Relaxed surfaces of La6In2O (Fm-3m)

Miller indices refer to the conventional cell with roughly a = 10.3 Å. A slab's termination, or an adsorbate's site, needn't be the most stable one. Unless it was free, the lattice is the bulk crystal's, which may come from another functional.

A (110) slab (6 In, 18 La and 3 O atoms, net moment 5.1 μB), relaxed in r2SCAN+rVV10:
27
Lattice="7.2069 0 0 0 10.1921 0 0 0 26.4912" pbc="T T F"
La 1.347 0 8.182
La 0.658 5.096 8.214
O 2.676 5.096 9.068
La 3.834 3.016 9.348
La 3.834 7.176 9.348
In 0.189 2.441 9.937
In 0.189 7.752 9.937
La 5.514 0 11.36
La 2.167 0 11.53
La 5.596 5.096 11.527
La 2.248 5.096 11.706
O 0.075 0 13.246
La 0.221 2.501 13.246
In 3.912 2.524 13.246
La 0.221 7.692 13.246
In 3.912 7.668 13.246
La 2.248 5.096 14.785
La 2.167 0 14.961
La 5.596 5.096 14.964
La 5.514 0 15.131
In 0.189 2.441 16.554
In 0.189 7.752 16.554
La 3.834 3.016 17.143
La 3.834 7.176 17.143
O 2.676 5.096 17.423
La 1.347 0 18.309
La 0.658 5.096 18.278

A (111) slab (4 In, 12 La and 2 O atoms), relaxed in r2SCAN+rVV10:
18
Lattice="7.2069 0 0 -3.6035 6.2414 0 0 0 24.4666" pbc="T T F"
La 0 2.07 7.794
La -1.81 5.206 7.794
La 1.81 5.206 7.794
In 3.603 2.08 7.975
O 0 0 9.232
La 1.778 1.026 10.733
La 5.429 1.026 10.733
In 0 4.161 10.667
La 3.603 4.188 10.733
La -1.778 3.134 13.733
La 1.778 3.134 13.733
La 0 6.214 13.733
In 0 0 13.8
O 0 4.161 15.234
In 3.603 2.08 16.491
La 0 2.091 16.673
La -1.793 5.196 16.673
La 1.793 5.196 16.673

A (100) slab (6 In, 18 La and 3 O atoms, net moment 0.7 μB), relaxed in r2SCAN+rVV10 with the first 9 atoms held:
27
Lattice="7.2069 0 0 0 7.2069 0 0 0 28.409" pbc="T T F"
La 1.822 1.822 12.916
La 5.385 1.822 12.916
O 3.603 3.603 12.916
La 1.822 5.385 12.916
La 5.385 5.385 12.916
La 3.603 3.603 15.435
La 0 0 15.493
In 3.603 0 15.464
In 0 3.603 15.464
O -0.001 0 7.688
La 1.732 1.734 7.878
La 5.472 1.733 7.877
La 1.732 5.473 7.878
La 5.472 5.473 7.877
In 3.602 0 10.271
In 7.206 3.603 10.271
La 7.204 0 10.417
La 3.603 3.603 10.398
La 1.807 1.806 18.048
La 5.401 1.806 18.048
La 1.807 5.401 18.048
La 5.401 5.401 18.048
O 0.001 0 18.218
In 3.605 0 20.295
In 0.002 3.603 20.295
La 0.003 0 20.618
La 3.605 3.603 20.896

A (311) slab (16 In, 48 La and 8 O atoms), relaxed in r2SCAN+rVV10:
72
Lattice="12.4827 0 0 4.1609 13.8002 0 0 0 27.9321" pbc="T T F"
O 4.62 13.714 8.19
La 2.042 1.508 8.584
La 5.269 11.628 8.569
La 9.639 4.621 8.683
La 2.654 4.836 8.732
La 11.778 11.517 8.696
La 3.824 8.189 8.766
In 8.156 1.308 8.997
In 10.362 8.172 9.014
La 11.24 0.368 9.7
La 13.536 7.508 9.77
La 6.216 3.806 9.927
La 7.316 7.221 9.941
La 5.258 0.216 10.104
La 8.461 10.653 10.138
In 14.692 10.749 10.241
In 12.454 3.66 10.292
O 8.4 4.999 10.645
O 10.667 11.834 10.71
In 4.096 6.275 11.587
In 6.244 13.188 11.582
La 5.257 9.692 11.694
La 3.162 2.818 11.751
La 9.326 2.889 11.782
La 10.4 6.243 11.76
La 12.493 13.161 11.849
La 11.454 9.696 11.857
La 7.236 5.372 12.982
In 6.179 1.914 13.081
In 8.293 8.769 13.111
La 9.379 12.227 13.059
La 12.481 1.806 13.217
La 13.514 5.358 13.18
La 14.642 8.735 13.15
La 15.705 12.279 13.19
O 2.042 3.144 13.952
O 4.199 10.029 13.98
La 3.019 0.894 14.742
La 6.243 11.367 14.715
La 4.082 4.438 14.782
In 10.431 4.404 14.821
La 5.21 7.815 14.753
La 9.345 0.946 14.874
La 11.488 7.8 14.95
In 12.545 11.259 14.851
La 6.231 0.012 16.083
La 7.271 3.477 16.075
La 13.467 3.481 16.238
La 8.324 6.93 16.172
La 9.398 10.283 16.15
La 15.562 10.355 16.181
In 2.146 6.898 16.345
In 4.159 13.785 16.35
O 8.057 1.339 17.223
O 10.324 8.174 17.288
In 6.27 9.513 17.64
In 4.032 2.424 17.691
La 10.263 2.52 17.794
La 13.466 12.957 17.828
La 11.408 5.952 17.991
La 12.508 9.367 18.005
La 5.188 5.665 18.162
La 7.485 12.805 18.232
In 8.362 5.001 18.918
In 10.568 11.865 18.935
La 6.947 1.656 19.237
La 2.417 4.984 19.166
La 3.587 8.336 19.2
La 9.085 8.552 19.249
La 4.2 11.665 19.348
La 0.973 1.545 19.363
O 5.783 13.259 19.743

A (211) slab (10 In, 30 La and 5 O atoms), relaxed in r2SCAN+rVV10:
45
Lattice="7.2069 0 0 0 17.6532 0 0 0 26.0658" pbc="T T F"
La 5.405 13.044 7.95
La 1.84 13.143 8.088
La 0.092 10.569 8.612
In 3.62 10.42 9.034
La 0.012 1.767 9.059
In 3.589 1.206 9.25
O 3.625 6.252 9.266
La 5.487 16.249 9.733
La 1.741 7.338 9.812
La 5.499 7.366 9.802
La 1.774 16.268 9.968
La 3.639 4.262 10.372
O 7.175 0.257 10.83
In 0.017 4.492 10.935
In 7.18 13.213 10.937
La 3.545 13.323 11.05
La 1.812 10.344 11.924
La 5.393 10.288 11.943
La 5.352 1.329 12.2
La 1.816 1.386 12.219
La 0.012 16.2 12.929
In 3.596 7.398 12.954
O 3.603 11.769 13.033
La 7.194 7.338 13.137
In 3.61 16.139 13.112
La 5.391 4.498 13.847
La 1.854 4.555 13.866
La 5.395 13.194 14.141
La 1.814 13.25 14.123
La 3.662 10.214 15.015
In 7.19 1.393 15.131
In 0.027 10.325 15.129
O 0.032 5.628 15.236
La 3.568 1.623 15.694
La 5.433 7.27 16.097
La 1.72 7.289 16.333
La 1.708 16.172 16.264
La 5.466 16.2 16.254
In 3.617 4.678 16.815
O 3.582 17.286 16.8
La 7.195 4.118 17.006
In 3.587 13.118 17.032
La 7.115 12.968 17.453
La 5.367 10.394 17.977
La 1.802 10.493 18.115

A (221) slab (14 In, 42 La and 7 O atoms, net moment 3.7 μB), relaxed in r2SCAN+rVV10 with the first 22 atoms held:
63
Lattice="7.2069 0 0 0 21.6207 0 0 0 27.5308" pbc="T T F"
La 0 4.777 12.096
In 3.603 4.805 12.086
In 0 15.615 12.086
La 3.603 15.642 12.076
O 0 2.402 12.935
La 1.822 18.611 12.916
La 5.385 18.611 12.916
La 1.822 7.814 12.955
La 5.385 7.814 12.955
La 0 0.027 13.775
In 3.603 0 13.785
In 0 10.81 13.785
La 3.603 10.783 13.794
La 1.781 2.996 14.615
La 5.426 2.996 14.615
O 3.603 8.408 14.634
La 1.781 13.82 14.653
La 5.426 13.82 14.653
In 0 6.006 15.483
La 3.603 6.033 15.474
La 0 16.789 15.493
In 3.603 16.816 15.483
La 7.198 0.619 8.049
La 1.784 11.322 8.042
La 5.437 11.309 8.048
O 3.588 5.566 8.317
La 3.592 3.334 8.476
La 0.001 14.383 8.66
In 3.604 14.206 8.821
In 7.197 3.724 8.919
La 1.818 6.637 9.237
La 5.38 6.637 9.187
La 1.814 17.413 9.531
La 5.394 17.409 9.536
O 7.204 11.989 9.551
La 3.603 20.493 10.192
In 3.617 9.599 10.388
La 0.041 9.629 10.643
In 7.205 20.293 10.559
O 3.604 18.126 11.16
La 1.805 1.781 11.254
La 5.388 1.79 11.264
La 1.771 12.604 11.291
La 5.443 12.608 11.294
La 1.888 19.829 16.236
La 5.417 19.84 16.217
La 5.385 9.047 16.371
La 1.839 9.063 16.373
O 7.206 14.394 16.432
In 7.18 1.299 16.962
In 3.593 12.154 17.048
La 0.006 12.112 17.35
La 3.626 0.788 17.596
La 1.728 4.088 18.028
La 5.365 15.091 18.043
La 5.604 4.171 18.112
La 1.773 15.123 18.082
In 3.622 6.96 18.55
In 7.144 17.918 18.612
La 0.036 7.118 18.726
O 2.465 20.669 18.822
La 3.594 18.57 18.861
La 0.421 21.004 19.489

A (221) slab (14 In, 42 La and 7 O atoms), relaxed in r2SCAN+rVV10:
63
Lattice="7.2069 0 0 0 21.6207 0 0 0 27.5308" pbc="T T F"
La 0.018 2.203 7.861
In 3.623 2.649 8.101
La 1.827 5.483 8.634
La 5.424 5.486 8.619
O 0.015 0.174 8.937
La 2 16.059 8.853
La 5.225 16.055 8.858
La 7.205 19.383 9.264
La 3.637 8.485 9.459
In 3.612 18.999 9.59
In 0.021 8.443 9.677
La 2.053 0.514 10.22
La 5.189 0.522 10.236
O 3.656 6.115 10.242
La 1.794 11.553 10.313
La 5.43 11.557 10.322
In 0.009 3.659 11.106
La 3.602 3.766 11.287
In 3.609 14.388 11.331
La 0.008 14.463 11.569
La 1.878 6.619 12.015
La 5.394 6.629 12.044
O 0.015 11.924 11.986
La 1.814 17.464 12.035
La 5.401 17.465 12.044
In 0.004 20.419 12.726
In 3.61 9.669 12.759
La 3.606 20.378 12.945
La 7.204 9.645 12.951
La 1.757 1.813 13.701
La 5.442 1.814 13.701
La 1.765 12.599 13.83
La 5.45 12.6 13.829
O 3.603 18.017 13.765
La 0.003 4.768 14.58
La 3.601 15.656 14.586
In 3.597 4.745 14.772
In 7.203 15.615 14.805
O 7.192 2.489 15.544
La 1.813 7.785 15.487
La 5.329 7.795 15.516
La 1.806 18.57 15.487
La 5.393 18.57 15.496
La 7.199 21.572 15.962
In 3.598 0.026 16.2
La 3.605 10.648 16.244
In 7.198 10.755 16.425
La 1.777 2.856 17.209
La 5.413 2.86 17.217
O 3.551 8.299 17.288
La 2.018 13.892 17.295
La 5.154 13.9 17.311
In 7.186 5.971 17.854
In 3.595 17.035 17.94
La 3.57 5.929 18.072
La 0.002 16.651 18.267
O 7.192 14.239 18.594
La 1.982 19.979 18.673
La 5.207 19.976 18.678
La 1.783 8.928 18.911
La 5.38 8.931 18.897
In 3.584 11.765 19.43
La 7.189 12.211 19.669

A (211) slab (10 In, 30 La and 5 O atoms, net moment 4 μB), relaxed in r2SCAN+rVV10 with the first 18 atoms held:
45
Lattice="7.2069 0 0 0 17.6532 0 0 0 25.0374" pbc="T T F"
La 3.603 4.43 10.929
O 0 0 10.952
In 0 4.413 10.952
In 0 13.24 10.952
La 3.603 13.223 10.976
La 1.781 1.454 11.981
La 5.426 1.454 11.981
La 1.822 10.314 12.004
La 5.385 10.314 12.004
In 3.603 7.356 13.033
O 3.603 11.769 13.033
La 0 16.199 13.009
In 3.603 16.182 13.033
La 0 7.339 13.056
La 1.781 4.43 14.085
La 5.426 4.43 14.085
La 1.822 13.223 14.061
La 5.385 13.223 14.061
La 1.837 4.335 7.999
La 5.37 4.335 7.999
La 1.75 13.081 8.012
La 5.457 13.081 8.012
O 3.603 5.859 8.739
La 0 10.57 8.71
La 0 1.297 8.774
In 3.603 1.57 9.004
In 3.603 10.4 9.04
La 1.876 7.312 9.853
La 5.331 7.312 9.853
La 1.83 16.227 9.865
La 5.377 16.227 9.865
In 0 10.26 14.975
In 0 1.447 15.056
O 0 5.905 15.224
La 3.603 10.358 15.162
La 3.603 1.551 15.555
La 1.734 7.398 16.236
La 5.473 7.398 16.236
La 1.758 16.104 16.397
La 5.449 16.104 16.397
O 3.603 17.308 16.804
In 3.603 4.714 16.862
In 3.603 13.29 16.873
La 0 4.282 17.079
La 0 12.597 17.297

A (221) slab (14 In, 42 La and 7 O atoms), relaxed in r2SCAN+rVV10:
63
Lattice="7.2069 0 0 0 21.6207 0 0 0 29.191" pbc="T T F"
La 1.8 21.14 8.103
La 5.407 21.14 8.103
La 0 2.487 8.754
In 3.603 2.332 8.884
La 1.815 5.481 9.488
La 5.392 5.481 9.488
O 0 0.052 9.665
La 3.603 8.446 10.306
La 0 19.212 10.429
In 0 8.369 10.488
In 3.603 19.508 10.454
O 3.603 6.099 11.143
La 1.788 11.448 11.067
La 5.419 11.448 11.067
La 1.738 0.702 11.378
La 5.469 0.702 11.378
La 0 14.44 11.947
In 0 3.718 12.007
La 3.603 3.737 12.089
In 3.603 14.327 12.148
O 0 12.095 12.715
La 1.836 6.615 12.906
La 5.371 6.615 12.906
La 1.832 17.433 12.852
La 5.375 17.433 12.852
In 3.603 9.642 13.601
La 0 9.698 13.665
In 0 20.388 13.85
La 3.603 20.382 13.856
La 1.76 12.552 14.498
La 5.447 12.552 14.498
O 3.603 18.017 14.595
La 1.76 1.862 14.693
La 5.447 1.862 14.693
In 0 15.646 15.341
La 3.603 15.653 15.335
La 0 4.716 15.526
In 3.603 4.772 15.59
La 1.836 7.799 16.285
La 5.371 7.799 16.285
La 1.832 18.602 16.339
La 5.375 18.602 16.339
O 0 2.319 16.476
In 3.603 0.087 17.043
La 3.603 10.677 17.102
In 0 10.696 17.184
La 0 21.594 17.244
La 1.738 13.712 17.813
La 5.469 13.712 17.813
O 3.603 8.315 18.048
La 1.788 2.966 18.124
La 5.419 2.966 18.124
In 0 6.045 18.703
In 3.603 16.527 18.737
La 0 16.823 18.762
La 3.603 5.968 18.885
O 0 14.362 19.526
La 1.815 8.933 19.703
La 5.392 8.933 19.703
In 3.603 12.082 20.307
La 0 11.927 20.437
La 1.8 14.895 21.088
La 5.407 14.895 21.088

A (311) slab (8 In, 24 La and 4 O atoms, net moment 0.1 μB), relaxed in r2SCAN+rVV10 with the first 13 atoms held:
36
Lattice="7.2069 0 0 -3.6035 11.9513 0 0 0 27.1726" pbc="T T F"
In 0 2.173 11.661
La 3.603 2.161 11.687
La -1.781 8.13 11.653
La 1.781 8.13 11.653
La 0 5.445 13.172
In 3.603 5.432 13.198
La -1.781 11.427 13.207
La 1.781 11.427 13.207
O 3.603 1.086 13.966
La 1.822 2.698 14.726
La 5.385 2.698 14.726
In 0 8.692 14.734
La 3.603 8.68 14.76
O 0.033 0.456 8.161
La 1.984 1.523 8.428
La 5.28 1.501 8.457
La 0.008 7.785 8.605
In 3.613 7.441 8.93
La 3.631 10.709 9.731
La 1.812 4.906 10.103
La 5.437 4.886 10.064
In 0.017 10.908 10.156
O -0.003 6.599 10.68
La 5.399 5.98 16.148
La 1.813 5.98 16.151
La -0.003 11.877 16.245
In -0.001 0.041 16.277
O 3.609 7.482 17.169
In 3.604 3.259 17.657
La -1.835 9.202 17.878
La 1.842 9.204 17.87
La 0.003 3.356 18.27
In 0.005 6.616 18.937
La 1.795 0.821 19.085
La 5.41 0.82 19.087
La 3.606 6.25 19.215

A (511) slab (12 In, 36 La and 6 O atoms), relaxed in r2SCAN+rVV10 with the first 18 atoms held:
54
Lattice="7.2069 0 0 -3.6035 18.7241 0 0 0 26.4281" pbc="T T F"
La 1.781 5.221 11.748
La 5.426 5.221 11.748
In 3.603 14.563 11.743
La 0 14.555 11.771
O 0 6.935 12.233
La 1.781 8.649 12.718
La 5.426 8.649 12.718
In 0 18.031 12.724
La 3.603 18.038 12.696
In 0 2.774 13.704
La 3.603 2.766 13.732
La -1.781 12.156 13.71
La 1.781 12.156 13.71
O 0 13.87 14.195
La 0 6.249 14.657
In 3.603 6.241 14.685
La -1.781 15.584 14.68
La 1.781 15.584 14.68
La 0 0.95 7.896
La -1.864 10.001 8.054
La 1.864 10.001 8.054
In 3.603 0.819 8.218
O 3.603 11.697 8.213
La 3.603 4.335 8.476
La -1.875 13.352 8.844
La 1.875 13.352 8.844
In 0 4.05 9.088
La 0 7.35 9.707
La -1.812 17.061 9.742
La 1.812 17.061 9.742
In 3.603 7.657 9.869
O 0 0.079 10.158
In 0 11.089 10.705
La 1.821 1.759 10.823
La 5.386 1.759 10.823
La 3.603 11.147 10.887
La 3.603 9.658 15.541
La 1.783 0.322 15.605
La 5.424 0.322 15.605
In 0 9.715 15.723
O 3.603 2.002 16.27
In 3.603 13.148 16.559
La 1.812 3.743 16.686
La 5.394 3.743 16.686
La 0 13.455 16.721
In 0 16.754 17.34
La 1.875 7.452 17.584
La 5.331 7.452 17.584
La 3.603 16.47 17.952
In 0 1.262 18.211
O 3.603 9.108 18.215
La -1.864 10.804 18.374
La 1.864 10.804 18.374
La 3.603 1.13 18.532

A (531) slab (12 In, 36 La and 6 O atoms), relaxed in r2SCAN+rVV10 with the first 18 atoms held:
54
Lattice="12.4827 0 0 -2.0805 12.3081 0 0 0 25.1445" pbc="T T F"
La 2.057 5.635 11.266
In 8.322 5.627 11.28
La 1.028 11.791 11.305
La 7.27 11.755 11.285
O 6.241 9.495 11.711
In 6.241 1.055 12.142
La -1.028 7.199 12.117
La 5.213 7.235 12.137
La 0.024 1.047 12.156
La 3.109 2.612 13.008
La 9.35 2.647 13.027
In 2.08 8.792 13.003
La 8.298 8.799 12.988
O 2.08 0.352 13.434
La 5.213 10.364 13.84
In 0 4.22 13.864
La 6.265 4.212 13.879
La -1.028 10.4 13.859
La 1.675 5.027 7.664
La 6.897 5.369 7.962
O -0.246 5.931 8.199
In 6.211 11.861 8.293
La 0.204 11.347 8.418
La 11.702 0.496 8.542
La 5.315 1.271 8.53
La 10.376 7.222 8.461
O 6.484 3.247 8.61
In 4.149 6.972 8.922
La 7.177 8.75 9.497
In 2.073 2.287 9.598
La 8.496 2.552 9.778
La 0.887 8.055 9.769
La 11.676 4.351 10.206
La 4.008 10.166 10.269
In 10.368 10.144 10.488
La 5.085 4.032 10.647
La 3.237 5.814 14.497
In 8.356 12.011 14.657
La 9.128 5.495 14.938
La 2.233 11.989 14.876
La 7.435 1.792 15.375
La -0.174 7.295 15.367
In 6.249 7.56 15.546
La 1.145 1.097 15.648
In 4.173 2.875 16.223
O 1.837 6.6 16.535
La 3.007 8.576 16.614
La 9.102 9.351 16.603
La 10.429 2.625 16.684
La 6.038 10.808 16.726
O 8.568 3.916 16.946
In 0.03 10.293 16.851
La 1.425 4.477 17.183
La 6.647 4.819 17.48

A (210) slab (10 In, 30 La and 5 O atoms), relaxed in r2SCAN+rVV10:
45
Lattice="10.1921 0 0 -5.096 11.3951 0 0 0 27.0609" pbc="T T F"
In -2.621 8.009 8.333
La 0.113 2.691 8.45
La 5.282 10.615 8.699
La 2.834 4.142 8.826
La 7.333 4.603 8.782
La -0.111 10.424 8.969
O 5.078 4.689 9.199
La 0.056 6.776 9.994
In 7.708 1.122 10.093
La 4.973 6.939 10.184
In 2.541 1.118 10.266
O 0.05 9.173 10.899
La -0.023 3.291 11.203
La 5.192 3.357 11.322
La 2.587 9.235 11.334
La -2.55 9.111 11.362
In -2.533 5.676 12.231
In 2.532 5.656 12.306
La 0.015 11.32 12.409
La 5.088 11.367 12.407
La 0.007 8.069 13.339
La 7.662 2.229 13.489
O 0 2.279 13.53
La 2.53 2.329 13.572
La 5.089 7.884 13.722
La 0.008 4.586 14.654
La 5.081 4.633 14.652
In -2.563 10.277 14.83
In 2.564 10.297 14.755
La 5 1.201 15.739
La 2.509 6.718 15.727
La -2.547 6.842 15.698
La 0.023 1.267 15.858
O 5.046 6.78 16.162
In 7.651 3.44 16.795
La 0.123 9.014 16.877
In 2.484 3.436 16.968
La 5.04 9.177 17.067
O 0.018 11.264 17.862
La 5.207 5.529 18.092
La 7.358 0.416 18.235
La -2.237 11.35 18.278
La -0.186 5.338 18.362
La -0.113 1.867 18.611
In -2.475 7.944 18.728

A (331) slab (10 In, 30 La and 5 O atoms), relaxed in r2SCAN+rVV10:
45
Lattice="7.2069 0 0 3.6035 15.7071 0 0 0 28.4605" pbc="T T F"
La 5.404 15.357 8.063
La 9.01 15.357 8.063
In 3.603 2.358 9.132
La 7.207 2.54 9.058
O 3.603 15.681 9.66
La 1.807 5.443 10.061
La 5.4 5.443 10.061
La 3.603 13.162 10.165
In 7.207 13.473 10.233
La 3.603 8.305 11.235
La 1.733 0.48 11.435
La 5.474 0.48 11.435
In 7.207 8.165 11.437
O 3.603 5.907 11.776
La 3.603 3.426 12.423
In 7.207 3.41 12.398
La 5.432 11.176 12.441
La 8.982 11.176 12.441
La 1.846 6.165 13.6
La 5.361 6.165 13.6
In 3.603 13.998 13.698
La 7.207 13.991 13.697
O 7.207 11.574 14.23
In 3.603 9.149 14.762
La 7.207 9.156 14.763
La 1.758 1.275 14.861
La 5.449 1.275 14.861
La 7.207 4.014 16.037
La 5.432 11.972 16.02
La 8.982 11.972 16.02
In 3.603 4.03 16.063
O 7.207 1.533 16.685
La 1.87 6.96 17.025
La 5.337 6.96 17.025
In 7.207 14.983 17.024
La 3.603 14.842 17.225
In 7.207 9.674 18.228
La 3.603 9.986 18.296
La 1.797 1.998 18.4
La 5.41 1.998 18.4
O 3.603 7.466 18.8
In 7.207 5.082 19.329
La 3.603 4.901 19.403
La 1.803 7.79 20.398
La 5.404 7.79 20.398
